Relaxed structures from a DFT study of these cases:
- an O vacancy near the interface of amorphous HfO2 on amorphous InGaZnO4
- an O vacancy with added H near the interface of amorphous HfO2 on amorphous InGaZnO4

They can include metastable forms and reference structures, such as a clean host or a free molecule. Learned potentials proposed many of the starting structures, and made any amorphous part.

A periodic cell (Ga20HHf40In20O159Zn20, charge +1), relaxed in r2SCAN:
260
Lattice="11 0 0 0 11 0 0 0 26.3517" pbc="T T T"
O 7.873 1.045 0.056
O 6.053 8.417 0.092
In 1.723 9.332 0.231
O 4.388 5.721 0.435
O 5.17 0.104 0.467
Ga 0.88 4.348 0.732
O 3.436 8.281 0.665
In 9.517 2.184 0.889
O 10.389 5.612 0.905
Zn 5.199 2.04 0.987
O 0.218 7.98 1.115
O 7.634 9.787 1.53
Zn 6.987 7.527 1.575
O 7.197 5.451 1.667
In 4.819 9.585 1.818
In 9.697 9.575 1.844
O 0.728 10.324 1.836
In 1.867 1.069 1.913
Zn 7.242 0.606 2.041
O 0.762 2.883 2.027
O 1.86 5.389 1.982
O 3.645 2.176 2.21
In 3.639 6.62 2.203
O 6.61 2.445 2.326
Ga 9.001 5.524 2.251
O 8.793 7.472 2.294
Ga 0.656 6.779 2.467
O 9.225 0.908 2.672
O 9.224 3.68 2.68
Zn 6.164 4.238 2.806
O 5.367 7.765 2.761
O 3.173 10.469 2.827
Zn 2.918 3.796 2.908
O 1.981 7.844 3.134
O 5.832 10.883 3.388
O 4.515 4.884 3.451
Ga 1.578 9.63 3.564
Zn 4.206 0.948 3.719
O 10.468 5.957 3.652
Zn 8.088 2.452 3.802
In 0.087 3.861 3.85
O 10.346 9.312 3.906
O 1.18 0.658 4.102
O 7.684 5.979 4.506
In 9.129 7.623 4.487
In 10.163 0.389 4.611
O 1.994 4.07 4.615
In 5.817 7.173 4.716
Ga 6.817 10.386 4.832
O 3.711 6.83 4.914
O 7.284 8.66 4.962
O 6.777 3.238 5.057
O 8.152 0.683 5.239
O 3.705 1.731 5.402
O 10.234 2.759 5.359
O 2.07 9.463 5.409
In 3.699 4.817 5.533
Ga 7.303 4.785 5.859
In 1.984 0.607 6.09
Zn 5.402 2.154 6.057
Ga 2.988 8.024 6.057
O 5.939 0.08 6.317
O 5.686 5.613 6.307
O 9.787 7.572 6.479
O 10.915 10.682 6.488
O 4.723 8.468 6.727
Zn 0.335 8.75 6.789
Ga 7.7 0.967 7.087
Ga 10.61 3.047 7.131
O 1.778 7.399 7.287
O 8.368 4.919 7.392
Ga 4.819 10.15 7.457
O 0.963 1.808 7.641
O 3.319 4.579 7.567
O 6.416 2.228 7.707
Zn 5.513 6.961 7.704
O 3.081 10.704 7.721
O 9.129 2.128 7.82
Ga 8.931 6.676 7.795
Zn 1.731 5.631 8.006
O 8.408 10.554 8.049
O 0.196 4.413 8.268
In 10.357 0.321 8.431
O 7.325 7.363 8.469
In 7.715 3.459 8.911
O 0.524 9.458 8.854
O 5.674 10.434 9.037
Zn 1.98 2.265 9.159
O 10.162 6.714 9.23
Ga 4.188 4.533 9.268
O 4.632 6.476 9.309
In 7.483 9.272 9.329
Ga 2.296 9.961 9.25
Zn 5.439 1.405 9.429
O 3.874 2.661 9.53
Ga 10.458 5.004 9.908
O 6.029 4.406 9.995
O 3.58 8.88 9.982
O 2.498 5.396 10.138
Ga 10.833 8.245 10.111
O 2.081 0.397 10.33
O 7.109 1.965 10.302
O 10.045 0.843 10.405
O 9.075 3.933 10.448
In 6.356 6.536 10.631
Ga 3.183 7.136 10.58
O 9.194 8.926 10.633
O 1.377 2.741 10.961
O 6.37 8.724 11.005
O 1.364 7.891 11.098
Ga 4.849 9.839 11.063
O 5.023 0.657 11.308
H 7.93 6.197 11.3
In 8.274 0.707 11.394
Zn 0.58 0.56 11.571
In 3.337 1.779 11.561
O 0.083 5.119 11.64
Zn 6.648 3.301 11.72
Ga 1.806 4.376 11.69
O 4.54 6.726 11.927
O 3.555 3.849 12.206
In 9.857 3.307 12.378
O 0.06 9.857 12.582
In 8.818 8.624 12.681
O 4.223 9.391 12.763
O 7.937 2.225 12.889
Ga 4.476 5.209 12.929
Ga 1.064 8.304 12.97
O 7.923 10.533 13.029
O 10.778 1.598 13.153
O 6.214 4.536 13.165
O 2.59 0.964 13.329
O 10.421 7.409 13.374
Zn 5.58 8.243 13.393
O 2.034 6.667 13.451
O 7.313 7.539 13.517
O 1.181 3.941 13.578
Zn 7.802 5.753 13.788
O 9.425 4.636 13.949
Zn 10.378 10.82 14.041
Hf 0.263 5.711 14.178
Zn 3.326 10.313 14.151
Hf 1.439 2.143 14.46
Hf 7.416 0.99 14.627
O 1.859 8.864 14.696
O 4.263 5.491 14.754
O 5.649 2.259 15.066
O 4.791 8.185 15.244
Hf 3.027 7.151 15.255
Hf 5.69 4.229 15.423
O 8.982 10.913 15.374
O 0.693 0.343 15.523
O 8.424 2.382 15.731
O 7.363 5.222 15.687
O 6.105 10.842 15.724
O 2.88 2.612 15.838
O 1.669 5.677 15.837
O 0.081 2.812 15.906
O 10.218 6.016 15.926
O 3.379 10.703 16.055
Hf 9.21 4.269 16.222
Hf 4.532 1.255 16.53
Hf 10.002 1.182 16.595
Hf 1.327 9.744 16.717
Hf 5.844 9.042 16.755
O 7.548 8.109 16.862
O 2.441 7.883 17.108
O 10.833 8.269 17.125
O 5.403 4.272 17.348
Hf 1.782 3.357 17.485
Hf 0.627 6.425 17.471
O 10.903 4.339 17.655
O 10.488 10.612 17.812
O 5.113 7.4 17.882
O 5.856 1.467 18.033
O 8.323 4.616 17.967
Hf 9.051 8.772 18.119
Hf 6.745 6.096 18.164
O 9.335 1.997 18.309
O 3.475 2.28 18.26
O 2.258 10.276 18.345
O 5.113 9.917 18.514
O 1.029 1.975 18.636
O 2.129 5.15 18.556
O 7.975 10.419 18.558
Hf 3.561 8.502 19.01
Hf 5.22 3.206 19.164
O 8.125 7.196 19.166
Hf 9.845 3.795 19.323
O 10.595 6.12 19.318
Hf 6.316 0.247 19.749
Hf 9.672 0.427 19.65
Hf 2.562 0.844 19.686
O 5.852 5.285 19.705
O 1.665 7.767 19.653
O 9.985 8.933 19.963
O 6.848 2.497 20.163
O 4.561 1.274 20.366
Hf 1.399 5.769 20.386
O 8.637 4.79 20.544
O 0.52 0.169 20.605
O 4.268 7.585 20.643
O 3.004 9.92 20.601
O 0.443 4.034 20.725
O 9.698 2.211 20.77
O 4.162 3.832 20.791
O 8.113 0.175 20.924
Hf 9.265 6.706 20.905
Hf 0.799 9.121 21.028
O 2.271 1.998 21.379
O 5.985 9.923 21.434
Hf 4.676 5.719 21.602
Hf 7.536 3.538 21.736
O 0.172 7.029 21.741
O 7.897 7.828 21.841
Hf 0.386 2.238 21.885
O 2.556 5.94 21.996
Hf 4.124 2.335 22.325
O 6.52 5.201 22.285
Hf 4.183 9.226 22.253
Hf 7.903 9.777 22.389
O 2.082 8.692 22.59
O 10.073 9.554 22.559
O 4.029 0.223 22.833
O 6.158 2.417 22.87
O 8.973 5.66 22.864
O 5.089 7.389 23.084
O 4.154 4.29 23.215
O 8.701 2.91 23.267
O 0.612 0.815 23.452
O 0.402 3.401 23.526
Hf 1.531 6.973 23.462
Hf 7.258 6.724 23.554
O 8.512 0.117 24.007
O 7.268 8.757 24.108
O 3.255 2.118 24.289
Hf 9.694 4.424 24.352
Hf 10.396 10.421 24.367
O 3.954 9.266 24.502
O 6.115 0.302 24.563
Hf 7.298 1.994 24.582
O 0.098 6.023 24.607
O 2.952 6.341 24.704
Hf 4.116 0.241 24.864
O 5.895 5.844 24.876
O 0.612 8.63 24.878
Hf 1.2 2.065 25.011
Hf 4.003 4.354 25.184
O 8.489 6.332 25.269
Hf 4.583 7.422 25.313
O 8.253 3.588 25.636
O 5.569 3.064 25.717
Hf 7.272 10.023 25.779
O 10.778 0.817 25.917
O 10.753 3.354 25.938
Hf 10.155 7.274 25.872
O 9.301 9.251 25.9
O 2.268 3.682 26.024
O 2.371 0.396 26.11
Zn 6.886 4.853 26.217

A periodic cell (Ga20HHf40In20O159Zn20, net moment 1 μB), relaxed in r2SCAN:
260
Lattice="11 0 0 0 11 0 0 0 26.3517" pbc="T T T"
O 7.875 1.048 0.047
O 6.056 8.399 0.096
In 1.724 9.312 0.241
O 4.378 5.709 0.428
O 5.171 0.091 0.456
Ga 0.866 4.344 0.715
O 3.442 8.268 0.663
In 9.529 2.172 0.894
O 10.364 5.593 0.871
Zn 5.229 2.03 1
O 0.216 7.959 1.117
O 7.617 9.791 1.525
Zn 6.973 7.509 1.599
O 7.176 5.438 1.693
In 4.837 9.58 1.823
O 0.739 10.301 1.839
In 1.872 1.052 1.913
In 9.69 9.58 1.857
O 0.737 2.849 1.976
O 1.838 5.377 1.979
Zn 7.267 0.612 2.068
O 3.65 2.165 2.19
Ga 8.992 5.525 2.23
In 3.64 6.604 2.205
O 6.627 2.44 2.338
O 8.787 7.475 2.287
Ga 0.658 6.783 2.484
O 9.259 0.852 2.628
O 9.218 3.672 2.64
O 5.354 7.763 2.783
O 3.192 10.456 2.828
Zn 2.952 3.783 2.908
Zn 6.189 4.223 2.922
O 1.99 7.843 3.132
O 5.834 10.88 3.388
O 4.497 4.909 3.459
O 10.45 5.947 3.635
Ga 1.605 9.63 3.582
Zn 4.215 0.948 3.717
In 0.094 3.858 3.79
Zn 8.138 2.471 3.851
O 10.333 9.31 3.922
O 1.211 0.635 4.085
O 7.651 6.023 4.522
In 9.109 7.632 4.508
In 10.177 0.396 4.592
O 1.984 4.017 4.584
In 5.773 7.22 4.764
Ga 6.82 10.416 4.844
O 6.749 3.315 5.003
O 3.659 6.841 4.973
O 7.282 8.689 4.984
O 8.148 0.726 5.212
O 10.176 2.646 5.187
O 3.714 1.758 5.384
O 2.048 9.46 5.445
In 3.64 4.822 5.563
Ga 7.254 4.844 5.88
In 1.995 0.664 6.091
Zn 5.401 2.214 6.053
Ga 2.984 8.037 6.144
O 5.952 0.136 6.322
O 5.633 5.633 6.333
O 9.907 7.563 6.463
O 10.941 10.79 6.504
O 4.743 8.509 6.725
Zn 0.371 8.852 6.755
Ga 10.609 3.077 6.93
Ga 7.712 1.03 7.074
O 0.078 4.795 7.353
O 8.332 4.935 7.381
O 1.802 7.489 7.429
Ga 9.774 6.121 7.541
Ga 4.851 10.19 7.466
O 0.966 1.956 7.63
O 3.253 4.536 7.595
O 6.438 2.308 7.692
Zn 5.558 7 7.728
O 3.118 10.786 7.72
O 9.164 2.215 7.779
O 8.437 10.629 8.037
Zn 1.712 5.655 8.075
In 10.359 0.442 8.464
O 7.199 7.293 8.707
O 0.562 9.582 8.848
In 7.766 3.536 8.917
O 5.715 10.466 9.044
Zn 1.982 2.342 9.177
Ga 2.344 10.047 9.247
Ga 4.159 4.586 9.277
O 4.481 6.499 9.258
O 10.36 6.635 9.281
In 7.551 9.237 9.251
Zn 5.455 1.448 9.409
O 3.895 2.721 9.567
Ga 10.911 8.31 10.027
O 3.595 8.945 10.006
O 6.087 4.575 10.07
O 2.392 5.425 10.127
O 2.084 0.483 10.332
O 7.103 2.06 10.278
O 9.975 0.921 10.462
Ga 3.128 7.176 10.543
O 9.001 4.01 10.597
In 6.272 6.674 10.554
O 9.262 8.912 10.593
Ga 9.669 5.713 10.748
O 1.276 2.799 10.957
O 6.434 8.782 11.033
O 1.377 7.922 11.101
Ga 4.896 9.885 11.063
In 8.12 0.629 11.341
O 5.05 0.708 11.3
H 8.385 6.48 11.287
Zn 0.549 0.545 11.551
In 3.348 1.834 11.574
Ga 1.709 4.438 11.642
Zn 6.733 3.352 11.723
O 10.995 5.228 11.922
O 4.511 6.752 11.904
O 3.489 3.91 12.149
In 9.883 3.17 12.373
In 8.798 8.615 12.632
O 0.093 9.865 12.575
O 4.281 9.435 12.769
O 7.937 2.148 12.889
Ga 4.476 5.209 12.883
Ga 1.051 8.304 12.978
O 7.914 10.483 13.06
O 10.832 1.545 13.205
O 6.201 4.515 13.176
O 7.264 7.361 13.226
O 2.659 0.994 13.35
O 2.008 6.672 13.45
O 10.388 7.443 13.42
Zn 5.569 8.198 13.367
O 1.205 3.916 13.597
Zn 7.815 5.693 13.85
O 9.403 4.542 13.978
Hf 0.239 5.68 14.147
Zn 10.386 10.774 14.052
Zn 3.351 10.315 14.15
Hf 1.467 2.135 14.468
Hf 7.431 0.959 14.628
O 4.243 5.474 14.719
O 1.879 8.863 14.698
O 5.662 2.241 15.074
Hf 3.018 7.128 15.241
O 4.812 8.143 15.222
Hf 5.653 4.21 15.415
O 8.999 10.881 15.387
O 0.714 0.315 15.542
O 8.446 2.343 15.736
O 7.332 5.203 15.718
O 6.109 10.825 15.733
O 1.661 5.664 15.827
O 2.909 2.606 15.86
O 0.109 2.782 15.931
O 10.197 5.985 15.919
O 3.403 10.675 16.065
Hf 9.216 4.228 16.226
Hf 4.543 1.239 16.536
Hf 10.023 1.151 16.599
Hf 5.835 9.024 16.742
Hf 1.343 9.717 16.715
O 7.561 8.137 16.814
O 2.455 7.861 17.106
O 10.837 8.248 17.113
O 5.373 4.241 17.344
Hf 1.782 3.332 17.495
Hf 0.614 6.397 17.45
O 10.898 4.319 17.656
O 10.487 10.584 17.828
O 5.126 7.377 17.875
O 5.86 1.447 18.043
O 8.315 4.579 17.968
Hf 9.052 8.763 18.102
Hf 6.738 6.057 18.153
O 9.343 1.978 18.309
O 3.473 2.251 18.275
O 2.265 10.256 18.346
O 5.12 9.893 18.519
O 1.028 1.951 18.646
O 2.122 5.133 18.551
O 7.98 10.406 18.57
Hf 3.564 8.485 19.011
O 8.115 7.18 19.132
Hf 5.218 3.183 19.171
Hf 9.838 3.781 19.324
O 10.591 6.104 19.309
Hf 9.667 0.417 19.653
Hf 2.563 0.823 19.692
O 5.852 5.256 19.697
O 1.666 7.756 19.655
Hf 6.317 0.226 19.756
O 9.976 8.883 19.964
O 6.852 2.486 20.167
O 4.566 1.258 20.375
Hf 1.392 5.76 20.379
O 8.63 4.785 20.535
O 0.513 0.142 20.602
O 4.269 7.562 20.638
O 3.011 9.903 20.602
O 0.443 4.021 20.717
O 9.694 2.202 20.773
O 4.155 3.816 20.791
O 8.112 0.162 20.931
Hf 9.258 6.707 20.889
Hf 0.788 9.1 21.029
O 2.269 1.978 21.381
O 5.983 9.907 21.437
Hf 4.668 5.703 21.605
Hf 7.539 3.532 21.739
O 0.165 7.012 21.736
O 7.89 7.817 21.835
Hf 0.384 2.232 21.886
O 2.548 5.926 21.991
Hf 4.124 2.321 22.328
O 6.513 5.19 22.282
Hf 4.181 9.214 22.259
Hf 7.902 9.764 22.396
O 2.078 8.678 22.588
O 10.07 9.536 22.558
O 4.026 0.21 22.834
O 6.156 2.413 22.867
O 8.964 5.645 22.851
O 5.084 7.373 23.081
O 4.148 4.28 23.213
O 8.704 2.896 23.267
O 0.607 0.806 23.445
O 0.405 3.396 23.516
Hf 1.526 6.959 23.462
Hf 7.254 6.712 23.554
O 8.513 0.103 24.004
O 7.258 8.747 24.108
O 3.256 2.107 24.289
Hf 9.68 4.426 24.355
Hf 10.395 10.409 24.371
O 3.959 9.255 24.499
O 6.115 0.298 24.557
Hf 7.298 1.992 24.585
O 0.092 6.018 24.601
O 2.95 6.334 24.697
Hf 4.115 0.23 24.87
O 5.896 5.832 24.88
O 0.611 8.62 24.879
Hf 1.194 2.054 25.005
Hf 3.996 4.344 25.183
O 8.488 6.333 25.251
Hf 4.584 7.411 25.318
O 8.229 3.603 25.62
O 5.562 3.055 25.718
Hf 7.266 10.02 25.785
O 10.78 0.801 25.907
O 10.739 3.339 25.915
Hf 10.149 7.27 25.873
O 9.296 9.246 25.901
O 2.253 3.683 26.005
O 2.369 0.382 26.103
Zn 6.846 4.83 26.252

A periodic cell (Ga20HHf40In20O159Zn20, charge +1), relaxed in r2SCAN:
260
Lattice="11 0 0 0 11 0 0 0 26.3517" pbc="T T T"
O 7.872 1.048 0.058
O 6.048 8.408 0.101
In 1.711 9.32 0.248
O 4.375 5.711 0.43
O 5.166 0.095 0.465
Ga 0.863 4.343 0.714
O 3.43 8.273 0.661
In 9.526 2.169 0.894
O 10.371 5.603 0.884
Zn 5.216 2.032 0.995
O 0.198 7.968 1.124
O 7.62 9.788 1.531
Zn 6.965 7.506 1.592
O 7.17 5.438 1.68
In 4.824 9.578 1.821
In 1.864 1.052 1.915
In 9.681 9.558 1.868
O 0.72 10.306 1.854
O 0.729 2.848 1.98
O 1.833 5.373 1.985
Zn 7.25 0.606 2.068
O 3.641 2.164 2.198
Ga 8.983 5.521 2.229
In 3.621 6.611 2.191
O 8.77 7.464 2.311
O 6.602 2.434 2.351
Ga 0.639 6.775 2.481
O 9.207 3.674 2.635
O 9.228 0.88 2.662
O 5.339 7.755 2.773
O 3.178 10.456 2.832
Zn 2.939 3.788 2.896
Zn 6.17 4.223 2.882
O 1.971 7.84 3.131
O 5.825 10.868 3.399
O 4.494 4.905 3.466
O 10.443 5.937 3.644
Ga 1.591 9.628 3.581
Zn 4.209 0.946 3.715
Zn 8.127 2.46 3.839
In 0.078 3.848 3.79
O 10.307 9.299 3.937
O 1.192 0.637 4.1
O 7.635 5.983 4.523
In 9.092 7.605 4.524
In 10.158 0.384 4.601
O 1.971 3.997 4.581
In 5.758 7.17 4.733
Ga 6.799 10.374 4.851
O 6.756 3.261 5.034
O 3.641 6.832 4.966
O 7.25 8.644 4.987
O 8.137 0.663 5.248
O 10.15 2.646 5.192
O 3.709 1.743 5.393
O 2.027 9.459 5.443
In 3.614 4.815 5.551
Ga 7.232 4.81 5.883
Zn 5.405 2.167 6.047
In 1.982 0.651 6.094
Ga 2.95 8.028 6.128
O 5.935 0.087 6.34
O 5.602 5.594 6.316
O 9.879 7.527 6.482
O 10.921 10.763 6.513
O 4.691 8.506 6.724
Zn 0.337 8.823 6.753
Ga 10.579 3.075 6.934
Ga 7.683 0.967 7.09
O 0.028 4.786 7.406
O 8.299 4.893 7.389
O 1.767 7.472 7.41
Ga 4.818 10.166 7.491
O 0.934 1.942 7.619
O 3.221 4.534 7.578
Ga 9.709 6.114 7.605
O 6.415 2.248 7.705
Zn 5.509 7 7.679
O 3.092 10.79 7.737
O 9.149 2.178 7.779
Zn 1.676 5.646 8.072
O 8.415 10.61 8.106
In 10.347 0.412 8.459
O 7.195 7.317 8.565
In 7.766 3.469 8.901
O 0.529 9.553 8.861
O 5.705 10.434 9.062
Zn 1.912 2.358 9.18
Ga 4.158 4.55 9.231
O 4.52 6.463 9.254
In 7.531 9.197 9.286
Ga 2.299 10.044 9.257
Zn 5.434 1.447 9.418
O 10.203 6.62 9.358
O 3.827 2.698 9.541
O 6.035 4.447 9.931
O 3.584 8.933 9.934
Ga 10.887 8.25 10.026
O 2.368 5.478 10.096
O 2.045 0.501 10.33
O 7.112 1.99 10.275
In 6.402 6.529 10.411
O 9.985 0.916 10.455
Ga 3.182 7.179 10.522
O 9.256 8.935 10.627
O 8.808 4.04 10.716
O 1.174 2.874 10.929
Ga 9.316 5.848 10.908
O 6.397 8.724 11.047
Ga 4.882 9.879 10.999
O 1.387 7.955 11.094
O 5.003 0.7 11.272
In 8.171 0.672 11.382
Zn 0.546 0.552 11.557
In 3.336 1.864 11.552
Ga 1.646 4.524 11.592
Zn 6.881 3.402 11.688
O 10.875 5.284 11.9
O 4.585 6.742 11.882
O 3.45 3.944 12.083
In 9.991 3.222 12.332
H 7.411 7.154 12.372
O 0.079 9.867 12.604
In 9.031 8.794 12.719
O 4.164 9.428 12.677
Ga 4.482 5.189 12.848
O 8 2.167 12.911
Ga 1.129 8.309 12.966
O 7.881 10.493 13.04
O 6.226 4.534 13.139
O 10.891 1.568 13.19
Zn 5.47 8.184 13.243
O 2.681 1.033 13.342
O 7.374 7.434 13.316
O 2.042 6.663 13.424
O 1.201 3.956 13.542
O 10.453 7.491 13.49
Zn 7.834 5.587 13.855
O 9.445 4.522 14.012
Zn 3.38 10.347 14.128
Zn 10.546 10.846 14.118
Hf 0.242 5.703 14.157
Hf 1.519 2.205 14.461
Hf 7.482 0.991 14.639
O 4.248 5.46 14.685
O 1.917 8.874 14.676
O 5.703 2.257 15.074
O 4.863 8.128 15.137
Hf 3.049 7.128 15.22
Hf 5.646 4.216 15.431
O 9.075 10.912 15.355
O 0.805 0.357 15.571
O 7.335 5.204 15.711
O 6.158 10.842 15.723
O 8.485 2.35 15.768
O 2.962 2.647 15.847
O 1.674 5.68 15.812
O 0.153 2.806 15.917
O 10.209 6.001 15.934
O 3.473 10.662 16.043
Hf 9.243 4.236 16.244
Hf 4.585 1.241 16.533
Hf 10.076 1.173 16.622
Hf 5.85 9.027 16.696
Hf 1.38 9.714 16.716
O 7.603 8.21 16.759
O 2.501 7.871 17.083
O 10.876 8.258 17.111
O 5.379 4.241 17.352
Hf 1.811 3.337 17.497
Hf 0.639 6.404 17.456
O 10.916 4.317 17.66
O 5.16 7.369 17.828
O 10.512 10.586 17.824
O 5.884 1.446 18.043
O 8.323 4.583 17.971
Hf 9.073 8.779 18.085
Hf 6.744 6.044 18.172
O 9.368 1.988 18.317
O 3.492 2.246 18.268
O 2.307 10.259 18.332
O 2.142 5.138 18.546
O 5.157 9.879 18.499
O 1.048 1.934 18.613
O 8.015 10.423 18.578
Hf 3.597 8.483 19
O 8.124 7.196 19.106
Hf 5.229 3.174 19.182
Hf 9.853 3.793 19.335
O 10.604 6.102 19.305
O 1.683 7.755 19.631
Hf 9.678 0.421 19.66
Hf 2.58 0.821 19.689
O 5.863 5.248 19.707
Hf 6.336 0.217 19.753
O 9.991 8.873 19.961
O 6.867 2.486 20.17
O 4.581 1.257 20.369
Hf 1.407 5.763 20.379
O 8.638 4.799 20.536
O 0.531 0.137 20.594
O 4.287 7.551 20.621
O 3.031 9.897 20.589
O 0.466 4.019 20.711
O 9.71 2.207 20.777
O 4.163 3.813 20.795
O 8.123 0.166 20.938
Hf 9.268 6.726 20.878
Hf 0.806 9.096 21.014
O 2.281 1.975 21.376
O 5.99 9.906 21.43
Hf 4.673 5.701 21.613
Hf 7.548 3.538 21.741
O 0.178 7.016 21.726
O 7.891 7.819 21.829
Hf 0.399 2.234 21.891
O 2.556 5.931 21.993
Hf 4.132 2.32 22.333
O 6.518 5.19 22.289
Hf 4.189 9.217 22.256
Hf 7.907 9.765 22.399
O 2.086 8.681 22.58
O 10.068 9.538 22.559
O 4.035 0.21 22.833
O 6.165 2.416 22.869
O 8.973 5.653 22.851
O 5.083 7.375 23.076
O 4.15 4.278 23.217
O 8.713 2.897 23.264
O 0.611 0.807 23.448
O 0.415 3.399 23.518
Hf 1.531 6.965 23.462
Hf 7.261 6.713 23.552
O 8.513 0.107 24.011
O 7.259 8.748 24.11
O 3.255 2.103 24.291
Hf 9.685 4.426 24.349
Hf 10.397 10.411 24.369
O 3.961 9.255 24.496
O 6.114 0.299 24.566
Hf 7.306 1.988 24.582
O 0.099 6.019 24.601
O 2.952 6.335 24.698
Hf 4.115 0.229 24.872
O 5.897 5.842 24.88
O 0.614 8.623 24.879
Hf 1.196 2.055 25.01
Hf 3.995 4.346 25.186
O 8.492 6.331 25.254
Hf 4.585 7.415 25.312
O 8.234 3.599 25.617
O 5.562 3.063 25.724
Hf 7.269 10.02 25.787
O 10.78 0.803 25.913
O 10.739 3.343 25.917
Hf 10.151 7.271 25.866
O 9.296 9.245 25.9
O 2.256 3.68 26.015
O 2.367 0.38 26.113
Zn 6.851 4.826 26.237
